Relaxed structures: Pm-3m TbHg(100) on Pm-3n Mo3Si(100)

9 cells of TbHg(100) on 5 of Mo3Si(100), with [001] along [012]; the film is strained by −1.5% and −1.5% in the plane and +1.8% along its normal. The learned potential PET-MAD placed the film on the substrate, for up to three pairs of terminations. DFT then relaxed up to 6 Å on each side of the interface, with the rest of the substrate held and the rest of the film rigid, and the same atoms of each slab alone.

The interface (36 Hg, 75 Mo, 25 Si and 36 Tb atoms), relaxed in r2SCAN+rVV10:
172
Lattice="4.8845 9.7689 0 -9.7689 4.8845 0 0 0 40.32" pbc="T T F"
Mo -0.001 2.435 7.04
Mo -4.885 7.32 7.04
Mo -0.001 7.32 7.04
Mo -4.885 12.204 7.04
Mo -0.001 12.204 7.04
Si 0.001 0 8.053
Si -4.884 4.885 8.053
Si 0.001 4.885 8.053
Si -4.884 9.769 8.053
Si 0.001 9.769 8.053
Mo -2.439 1.223 8.22
Mo -2.44 3.66 8.216
Mo -7.324 6.107 8.22
Mo -2.439 6.107 8.22
Mo 2.445 6.107 8.22
Mo -7.325 8.544 8.216
Mo -2.44 8.544 8.216
Mo 2.444 8.544 8.216
Mo -2.439 10.991 8.22
Mo -2.44 13.429 8.216
Mo -4.882 2.442 9.358
Mo 0.002 2.442 9.358
Mo -4.882 7.326 9.358
Mo 0.002 7.326 9.358
Mo -4.882 12.211 9.358
Si -2.441 2.445 10.594
Mo -8.553 4.885 10.591
Mo -6.101 4.884 10.59
Mo -3.669 4.885 10.591
Mo -1.217 4.884 10.59
Mo 1.216 4.885 10.591
Si -7.325 7.33 10.594
Si -2.441 7.33 10.594
Si 2.444 7.33 10.594
Mo -6.101 9.768 10.59
Mo -3.669 9.769 10.591
Mo -1.217 9.768 10.59
Mo 1.216 9.769 10.591
Mo 3.668 9.768 10.59
Si -2.441 12.214 10.594
Mo -4.883 2.44 11.827
Mo 0.001 2.44 11.827
Mo -4.883 7.325 11.827
Mo 0.002 7.325 11.827
Mo -4.883 12.209 11.827
Si 0 0 13.024
Mo -2.442 1.221 13.024
Mo -7.327 3.663 13.024
Mo -2.442 3.663 13.024
Si -4.884 4.884 13.024
Si 0 4.884 13.024
Mo -7.327 6.106 13.024
Mo -2.442 6.106 13.024
Mo 2.442 6.106 13.024
Mo -7.327 8.548 13.024
Mo -2.442 8.548 13.024
Mo 2.442 8.548 13.024
Si -4.884 9.769 13.024
Si 0 9.769 13.024
Mo -2.442 10.99 13.024
Mo -4.877 2.443 14.303
Mo 0 2.442 14.308
Mo -4.892 7.326 14.304
Mo 0 7.321 14.304
Mo -4.885 12.216 14.303
Si -2.441 2.417 15.433
Mo -8.546 4.898 15.424
Mo -6.095 4.879 15.434
Mo -3.675 4.889 15.434
Mo -1.224 4.87 15.424
Si -2.447 7.309 15.418
Si 2.442 7.326 15.425
Si -7.328 7.352 15.432
Mo -6.12 9.768 15.42
Mo -3.667 9.771 15.411
Mo -1.218 9.766 15.411
Mo 1.234 9.769 15.42
Mo 3.68 9.775 15.45
Si -2.438 12.228 15.418
Mo 1.204 4.878 15.45
Mo -4.866 2.435 16.81
Mo -0.001 2.442 16.82
Mo -4.905 7.333 16.811
Mo -0.009 7.296 16.797
Mo -4.876 12.242 16.796
Mo -2.447 3.675 17.694
Mo -7.323 6.093 17.694
Mo 2.436 6.086 17.743
Mo -2.463 8.572 17.694
Mo 2.448 8.566 17.742
Si 0.025 9.712 17.744
Si -4.911 9.825 17.742
Mo -2.423 10.964 17.694
Mo -7.272 3.684 17.753
Mo -2.498 6.084 17.753
Mo -7.355 8.581 17.828
Mo 2.469 10.955 17.828
Si -9.739 4.874 17.912
Si -0.032 4.894 17.912
Si -4.886 4.883 17.961
Tb -0.005 2.441 19.83
Tb -0.621 7.628 19.834
Tb -4.268 11.912 19.834
Tb -4.599 7.956 19.874
Tb -0.289 11.588 19.871
Tb -3.022 4.524 20.468
Tb -6.753 5.249 20.467
Tb 1.993 5.498 20.547
Tb 2.882 9.152 20.547
Hg -2.448 9.77 21.874
Hg -2.535 1.881 22.075
Hg -9.17 4.806 22.138
Hg -0.608 4.963 22.139
Hg -7.248 7.886 22.079
Hg -5.602 3.334 22.472
Hg -4.184 6.433 22.471
Hg 0.843 8.01 22.453
Hg -5.74 11.528 22.451
Tb -0.007 2.442 23.84
Tb -4.883 9.022 23.924
Tb -0.016 10.515 23.925
Tb -1.709 7.329 23.962
Tb -3.19 12.208 23.964
Tb -3.185 4.044 24.174
Tb 1.623 5.616 24.175
Tb -6.599 5.723 24.175
Tb 3.249 9.037 24.174
Hg -2.45 1.627 25.892
Hg -5.706 3.256 25.892
Hg -8.962 4.884 25.892
Hg -0.821 4.884 25.892
Hg -4.078 6.512 25.892
Hg -7.334 8.14 25.892
Hg 0.807 8.14 25.892
Hg -2.45 9.768 25.892
Hg -5.706 11.396 25.892
Tb -0.007 2.441 27.774
Tb -3.264 4.07 27.774
Tb -6.52 5.698 27.774
Tb 1.621 5.698 27.774
Tb -1.635 7.326 27.774
Tb -4.892 8.954 27.774
Tb 3.249 8.954 27.774
Tb -0.007 10.582 27.774
Tb -3.264 12.21 27.774
Hg -2.447 1.634 29.668
Hg -5.703 3.262 29.668
Hg -8.959 4.89 29.668
Hg -0.818 4.89 29.668
Hg -4.075 6.518 29.668
Hg -7.331 8.146 29.668
Hg 0.81 8.146 29.668
Hg -2.447 9.774 29.668
Hg -5.703 11.403 29.668
Tb -0.006 2.438 31.56
Tb -3.263 4.066 31.56
Tb -6.519 5.694 31.56
Tb 1.622 5.694 31.56
Tb -1.635 7.322 31.56
Tb -4.891 8.95 31.56
Tb 3.25 8.95 31.56
Tb -0.006 10.578 31.56
Tb -3.263 12.207 31.56
Hg -2.45 1.622 33.259
Hg -5.706 3.25 33.259
Hg -8.962 4.878 33.259
Hg -0.822 4.878 33.259
Hg -4.078 6.506 33.259
Hg -7.334 8.135 33.259
Hg 0.807 8.135 33.259
Hg -2.45 9.763 33.259
Hg -5.706 11.391 33.259

The strained slab of Pm-3m TbHg(100) alone (36 Hg and 36 Tb atoms), relaxed in r2SCAN+rVV10:
72
Lattice="4.8845 9.7689 0 -9.7689 4.8845 0 0 0 26.88" pbc="T T F"
Tb -0.011 2.445 7.114
Tb -3.269 4.073 7.115
Tb -6.527 5.703 7.114
Tb 1.617 5.701 7.114
Tb -1.64 7.33 7.115
Tb -4.899 8.959 7.114
Tb 3.245 8.958 7.112
Tb -0.013 10.586 7.115
Tb -3.272 12.215 7.113
Hg -2.454 1.63 8.745
Hg -5.713 3.26 8.743
Hg -8.968 4.887 8.75
Hg -0.826 4.887 8.744
Hg -4.084 6.516 8.743
Hg -7.34 8.144 8.749
Hg 0.803 8.144 8.745
Hg -2.456 9.773 8.744
Hg -5.712 11.401 8.751
Tb -0.014 2.446 10.722
Tb -3.27 4.074 10.721
Tb -6.525 5.702 10.722
Tb 1.614 5.702 10.722
Tb -1.641 7.33 10.721
Tb -4.897 8.958 10.722
Tb 3.243 8.958 10.722
Tb -0.013 10.586 10.721
Tb -3.268 12.214 10.722
Hg -2.455 1.632 12.542
Hg -5.712 3.26 12.542
Hg -8.968 4.888 12.542
Hg -0.827 4.888 12.542
Hg -4.083 6.516 12.542
Hg -7.34 8.145 12.542
Hg 0.801 8.145 12.542
Hg -2.455 9.773 12.542
Hg -5.712 11.401 12.542
Tb -0.013 2.446 14.423
Tb -3.269 4.074 14.423
Tb -6.526 5.702 14.423
Tb 1.615 5.702 14.423
Tb -1.641 7.33 14.423
Tb -4.898 8.959 14.423
Tb 3.243 8.959 14.423
Tb -0.013 10.587 14.423
Tb -3.27 12.215 14.423
Hg -2.453 1.638 16.318
Hg -5.709 3.266 16.318
Hg -8.965 4.894 16.318
Hg -0.824 4.894 16.318
Hg -4.081 6.523 16.318
Hg -7.337 8.151 16.318
Hg 0.804 8.151 16.318
Hg -2.453 9.779 16.318
Hg -5.709 11.407 16.318
Tb -0.012 2.442 18.21
Tb -3.269 4.07 18.21
Tb -6.525 5.698 18.21
Tb 1.616 5.698 18.21
Tb -1.641 7.327 18.21
Tb -4.897 8.955 18.21
Tb 3.244 8.955 18.21
Tb -0.012 10.583 18.21
Tb -3.269 12.211 18.21
Hg -2.456 1.627 19.909
Hg -5.712 3.255 19.909
Hg -8.968 4.883 19.909
Hg -0.827 4.883 19.909
Hg -4.084 6.511 19.909
Hg -7.34 8.139 19.909
Hg 0.801 8.139 19.909
Hg -2.456 9.767 19.909
Hg -5.712 11.395 19.909

The interface (36 Hg, 75 Mo, 25 Si and 36 Tb atoms), relaxed in r2SCAN+rVV10:
172
Lattice="4.8845 9.7689 0 -9.7689 4.8845 0 0 0 40.32" pbc="T T F"
Si -2.443 2.441 7.394
Si -7.328 7.326 7.394
Si -2.443 7.326 7.394
Si 2.441 7.326 7.394
Si -2.443 12.21 7.394
Mo -8.501 4.878 7.509
Mo -6.15 4.885 7.512
Mo -3.616 4.878 7.509
Mo -1.266 4.885 7.512
Mo 1.268 4.878 7.509
Mo -6.15 9.769 7.512
Mo -3.616 9.763 7.509
Mo -1.266 9.769 7.512
Mo 1.268 9.763 7.509
Mo 3.619 9.769 7.512
Mo -4.884 2.441 8.33
Mo 0 2.441 8.33
Mo -4.884 7.326 8.33
Mo 0 7.326 8.33
Mo -4.884 12.21 8.33
Si 0.002 0.002 9.757
Mo -2.441 1.226 9.768
Mo -2.441 3.661 9.767
Si -4.883 4.886 9.757
Si 0.002 4.886 9.757
Mo -7.326 6.11 9.768
Mo -2.441 6.11 9.768
Mo 2.443 6.11 9.768
Mo -7.325 8.545 9.767
Mo -2.441 8.545 9.767
Mo 2.443 8.545 9.767
Si -4.883 9.771 9.757
Si 0.002 9.771 9.757
Mo -2.441 10.995 9.768
Mo -2.441 13.43 9.767
Mo -4.884 2.442 10.898
Mo 0 2.442 10.898
Mo -4.884 7.326 10.898
Mo 0 7.326 10.898
Mo -4.884 12.211 10.898
Si -2.442 2.442 12.148
Mo -8.548 4.884 12.148
Mo -6.106 4.884 12.148
Mo -3.663 4.884 12.148
Mo -1.221 4.884 12.148
Mo 1.221 4.884 12.148
Si -7.327 7.327 12.148
Si -2.442 7.327 12.148
Si 2.442 7.327 12.148
Mo -6.106 9.769 12.148
Mo -3.663 9.769 12.148
Mo -1.221 9.769 12.148
Mo 1.221 9.769 12.148
Mo 3.663 9.769 12.148
Si -2.442 12.211 12.148
Mo 0 7.326 13.345
Mo -0.007 2.453 13.366
Mo -4.882 7.336 13.35
Mo -4.887 12.201 13.352
Mo 0.007 12.201 13.365
Si -0.002 0 14.55
Mo -7.334 6.123 14.547
Mo -2.436 13.416 14.547
Mo -2.449 1.236 14.61
Mo -2.435 3.65 14.611
Si -4.883 4.884 14.55
Si -0.007 4.881 14.616
Mo -2.442 6.108 14.572
Mo 2.429 6.109 14.571
Mo -7.331 8.536 14.608
Mo -2.429 8.544 14.571
Mo 2.441 8.546 14.572
Si -4.885 9.769 14.575
Si 0.006 9.773 14.614
Mo -2.438 11.002 14.606
Mo 0.011 2.468 15.81
Mo -4.908 7.331 15.777
Mo -0.001 7.327 15.779
Mo -4.862 12.207 15.778
Mo -0.011 12.186 15.808
Mo -6.115 4.837 16.858
Mo -8.54 4.932 16.858
Mo -3.648 4.91 16.936
Mo 3.646 9.743 16.935
Mo 1.272 4.89 17.048
Si -2.435 7.336 17
Si 2.435 7.318 16.996
Mo -3.665 9.727 16.968
Mo -6.108 9.812 16.973
Mo -1.275 9.766 17.046
Mo -1.233 4.912 17.084
Mo 1.229 9.74 17.08
Si -2.443 2.441 17.19
Si -7.275 7.287 17.19
Si -2.496 12.252 17.182
Mo -4.828 7.023 18.144
Mo -0.002 7.329 18.094
Mo 0.076 2.607 18.2
Mo -0.082 12.054 18.196
Mo -4.942 12.533 18.154
Tb -7.319 4.892 19.578
Tb -1.468 0.936 19.784
Tb -3.399 3.943 19.774
Tb -6.381 8.659 19.785
Tb -3.366 10.876 19.764
Tb -2.494 7.171 19.858
Tb 2.481 7.489 19.851
Tb 0.169 4.852 20.098
Tb -0.16 9.803 20.094
Hg -5.058 6.102 21.395
Hg -8.589 7.095 21.382
Hg -1.182 12.447 21.374
Hg -4.7 13.398 21.351
Hg -0.013 7.334 21.871
Hg -3.439 8.97 22.099
Hg -6.399 10.588 22.109
Hg -1.657 3.912 22.223
Hg 1.626 10.816 22.207
Tb -7.365 4.883 23.342
Tb -2.478 6.477 23.62
Tb 2.442 8.238 23.6
Tb -0.687 1.552 23.734
Tb -4.242 3.391 23.735
Tb 0.873 4.885 23.7
Tb -5.811 8.024 23.693
Tb -0.916 9.815 23.678
Tb -4.023 11.522 23.702
Hg -1.653 4.092 25.514
Hg -4.909 5.72 25.514
Hg -8.166 7.348 25.514
Hg -0.025 7.348 25.514
Hg -3.281 8.976 25.514
Hg -6.537 10.604 25.514
Hg 1.603 10.604 25.514
Hg -1.653 12.233 25.514
Hg -4.909 13.861 25.514
Tb -0.839 1.65 27.396
Tb -4.095 3.278 27.396
Tb -7.352 4.906 27.396
Tb 0.789 4.906 27.396
Tb -2.467 6.534 27.396
Tb -5.723 8.162 27.396
Tb 2.417 8.162 27.396
Tb -0.839 9.79 27.396
Tb -4.095 11.418 27.396
Hg -1.65 4.098 29.29
Hg -4.907 5.726 29.29
Hg -8.163 7.354 29.29
Hg -0.022 7.354 29.29
Hg -3.278 8.983 29.29
Hg -6.535 10.611 29.29
Hg 1.606 10.611 29.29
Hg -1.65 12.239 29.29
Hg -4.907 13.867 29.29
Tb -0.838 1.646 31.182
Tb -4.095 3.274 31.182
Tb -7.351 4.902 31.182
Tb 0.79 4.902 31.182
Tb -2.466 6.53 31.182
Tb -5.723 8.158 31.182
Tb 2.418 8.158 31.182
Tb -0.838 9.786 31.182
Tb -4.095 11.415 31.182
Hg -1.653 4.087 32.881
Hg -4.91 5.715 32.881
Hg -8.166 7.343 32.881
Hg -0.025 7.343 32.881
Hg -3.281 8.971 32.881
Hg -6.538 10.599 32.881
Hg 1.603 10.599 32.881
Hg -1.653 12.227 32.881
Hg -4.91 13.855 32.881

The interface (36 Hg, 75 Mo, 25 Si and 36 Tb atoms), relaxed in r2SCAN+rVV10:
172
Lattice="4.8845 9.7689 0 -9.7689 4.8845 0 0 0 38.4" pbc="T T F"
Si -2.443 2.441 6.57
Si -7.328 7.326 6.57
Si -2.443 7.326 6.57
Si 2.441 7.326 6.57
Si -2.443 12.21 6.57
Mo -8.501 4.878 6.685
Mo -6.15 4.885 6.688
Mo -3.616 4.878 6.685
Mo -1.266 4.885 6.688
Mo 1.268 4.878 6.685
Mo -6.15 9.769 6.688
Mo -3.616 9.763 6.685
Mo -1.266 9.769 6.688
Mo 1.268 9.763 6.685
Mo 3.619 9.769 6.688
Mo -4.884 2.441 7.506
Mo 0 2.441 7.506
Mo -4.884 7.326 7.506
Mo 0 7.326 7.506
Mo -4.884 12.21 7.506
Si 0.002 0.002 8.933
Mo -2.441 1.226 8.944
Mo -2.441 3.661 8.943
Si -4.883 4.886 8.933
Si 0.002 4.886 8.933
Mo -7.326 6.11 8.944
Mo -2.441 6.11 8.944
Mo 2.443 6.11 8.944
Mo -7.325 8.545 8.943
Mo -2.441 8.545 8.943
Mo 2.443 8.545 8.943
Si -4.883 9.771 8.933
Si 0.002 9.771 8.933
Mo -2.441 10.995 8.944
Mo -2.441 13.43 8.943
Mo -4.884 2.442 10.074
Mo 0 2.442 10.074
Mo -4.884 7.326 10.074
Mo 0 7.326 10.074
Mo -4.884 12.211 10.074
Si -2.442 2.442 11.324
Mo -8.548 4.884 11.324
Mo -6.106 4.884 11.324
Mo -3.663 4.884 11.324
Mo -1.221 4.884 11.324
Mo 1.221 4.884 11.324
Si -7.327 7.327 11.324
Si -2.442 7.327 11.324
Si 2.442 7.327 11.324
Mo -6.106 9.769 11.324
Mo -3.663 9.769 11.324
Mo -1.221 9.769 11.324
Mo 1.221 9.769 11.324
Mo 3.663 9.769 11.324
Si -2.442 12.211 11.324
Mo -0.002 2.437 12.527
Mo -4.888 7.321 12.536
Mo -0.003 7.335 12.533
Mo -4.888 12.206 12.534
Mo -0.008 12.205 12.529
Mo -2.45 3.649 13.72
Si -4.896 4.873 13.745
Si 0.005 4.879 13.734
Mo -7.345 6.107 13.746
Mo -2.453 6.112 13.735
Mo 2.445 8.54 13.747
Mo -2.454 10.98 13.742
Mo -2.453 13.422 13.748
Mo 2.428 6.105 13.776
Mo -7.327 8.536 13.78
Mo -2.45 8.534 13.766
Si -4.903 9.765 13.764
Si -0.009 9.768 13.772
Si 4.872 9.76 13.77
Mo 2.433 10.99 13.756
Mo -0.013 2.419 14.976
Mo -4.905 7.315 14.995
Mo -0.005 7.322 14.987
Mo -4.895 12.216 14.998
Mo -0.008 12.194 14.996
Mo -1.226 4.869 16.042
Mo -6.135 4.89 16.11
Mo -3.634 4.875 16.089
Mo -3.703 9.74 16.14
Mo 1.234 9.742 16.147
Si -2.454 12.155 16.14
Si -2.49 2.465 16.185
Mo -8.545 4.858 16.161
Mo 1.206 4.858 16.174
Si -7.388 7.267 16.234
Si 2.46 7.378 16.195
Mo -1.259 9.744 16.188
Mo -6.126 9.772 16.213
Mo 3.637 9.793 16.19
Si -2.472 7.306 16.257
Mo -0.139 2.462 17.364
Mo -0.022 7.003 17.36
Mo -4.973 7.582 17.384
Mo -0.083 12.094 17.373
Mo -4.799 12.233 17.39
Hg -4.708 5.103 18.639
Hg -2.277 13.332 18.619
Hg 2.658 6.379 18.655
Hg -7.638 8.372 18.736
Hg -1.459 4.671 18.811
Hg -0.007 9.316 18.787
Hg -2.936 10.396 18.813
Hg -2.687 1.766 18.888
Hg -9.713 4.978 18.914
Tb -2.55 7.459 19.259
Tb -6.939 5.968 20.426
Tb 2.488 8.922 20.376
Tb -5.383 9.314 20.38
Tb 0.519 5.999 20.587
Tb -0.361 2.529 20.704
Tb -0.687 11.301 20.709
Tb -4.105 12.482 20.809
Tb -3.509 4.265 21.034
Hg -4.639 6.917 22.412
Hg -3.002 1.65 22.509
Hg 3.319 6.681 22.534
Hg -7.815 8.448 22.497
Hg 0.128 8.497 22.466
Hg -3.006 9.925 22.471
Hg -6.362 3.654 22.647
Hg -9.564 5.136 22.635
Hg -1.374 5.174 22.787
Tb -0.612 2.706 24.38
Tb -3.868 4.334 24.38
Tb -7.124 5.962 24.38
Tb 1.017 5.962 24.38
Tb -2.24 7.591 24.38
Tb -5.496 9.219 24.38
Tb 2.645 9.219 24.38
Tb -0.612 10.847 24.38
Tb -3.868 12.475 24.38
Hg -3.054 1.892 26.261
Hg -6.31 3.52 26.261
Hg -9.566 5.148 26.261
Hg -1.426 5.148 26.261
Hg -4.682 6.777 26.261
Hg -7.938 8.405 26.261
Hg 0.203 8.405 26.261
Hg -3.054 10.033 26.261
Hg -6.31 11.661 26.261
Tb -0.611 2.702 28.101
Tb -3.868 4.33 28.101
Tb -7.124 5.958 28.101
Tb 1.017 5.958 28.101
Tb -2.239 7.586 28.101
Tb -5.496 9.215 28.101
Tb 2.645 9.215 28.101
Tb -0.611 10.843 28.101
Tb -3.868 12.471 28.101
Hg -3.054 1.893 30.092
Hg -6.311 3.522 30.092
Hg -9.567 5.15 30.092
Hg -1.426 5.15 30.092
Hg -4.683 6.778 30.092
Hg -7.939 8.406 30.092
Hg 0.202 8.406 30.092
Hg -3.054 10.034 30.092
Hg -6.311 11.662 30.092
Tb -0.611 2.7 31.821
Tb -3.867 4.328 31.821
Tb -7.123 5.957 31.821
Tb 1.017 5.957 31.821
Tb -2.239 7.585 31.821
Tb -5.495 9.213 31.821
Tb 2.646 9.213 31.821
Tb -0.611 10.841 31.821
Tb -3.867 12.469 31.821

The strained slab of Pm-3m TbHg(100) alone (36 Hg and 36 Tb atoms), relaxed in r2SCAN+rVV10:
72
Lattice="4.8845 9.7689 0 -9.7689 4.8845 0 0 0 26.88" pbc="T T F"
Hg 0.075 0.152 6.943
Hg -3.183 1.78 6.943
Hg -6.441 3.409 6.944
Hg 1.701 3.406 6.944
Hg -1.558 5.035 6.944
Hg -4.81 6.662 6.944
Hg 3.33 6.659 6.942
Hg 0.068 8.293 6.943
Hg -3.182 9.917 6.945
Tb -0.742 2.592 8.696
Tb -3.998 4.22 8.696
Tb -7.253 5.85 8.696
Tb 0.887 5.85 8.692
Tb -2.369 7.476 8.698
Tb -5.626 9.105 8.695
Tb 2.515 9.104 8.691
Tb -0.741 10.735 8.695
Tb -3.998 12.361 8.693
Hg 0.071 0.154 10.591
Hg -3.184 1.78 10.592
Hg -6.443 3.41 10.592
Hg 1.7 3.413 10.592
Hg -1.556 5.037 10.592
Hg -4.813 6.666 10.592
Hg 3.328 6.667 10.591
Hg 0.073 8.295 10.59
Hg -3.185 9.922 10.592
Tb -0.742 2.594 12.463
Tb -3.999 4.222 12.463
Tb -7.255 5.85 12.463
Tb 0.886 5.851 12.463
Tb -2.37 7.479 12.463
Tb -5.627 9.107 12.463
Tb 2.514 9.107 12.463
Tb -0.742 10.735 12.463
Tb -3.999 12.363 12.463
Hg 0.072 0.152 14.344
Hg -3.185 1.78 14.344
Hg -6.441 3.408 14.344
Hg 1.7 3.408 14.344
Hg -1.556 5.037 14.344
Hg -4.813 6.665 14.344
Hg 3.328 6.665 14.344
Hg 0.072 8.293 14.344
Hg -3.185 9.921 14.344
Tb -0.742 2.59 16.184
Tb -3.998 4.218 16.184
Tb -7.255 5.846 16.184
Tb 0.886 5.846 16.184
Tb -2.37 7.474 16.184
Tb -5.627 9.103 16.184
Tb 2.514 9.103 16.184
Tb -0.742 10.731 16.184
Tb -3.998 12.359 16.184
Hg 0.071 0.153 18.175
Hg -3.185 1.782 18.175
Hg -6.441 3.41 18.175
Hg 1.699 3.41 18.175
Hg -1.557 5.038 18.175
Hg -4.813 6.666 18.175
Hg 3.328 6.666 18.175
Hg 0.071 8.294 18.175
Hg -3.185 9.922 18.175
Tb -0.742 2.588 19.904
Tb -3.998 4.216 19.904
Tb -7.254 5.845 19.904
Tb 0.887 5.844 19.904
Tb -2.37 7.473 19.904
Tb -5.626 9.101 19.904
Tb 2.515 9.101 19.904
Tb -0.742 10.729 19.904
Tb -3.998 12.357 19.904
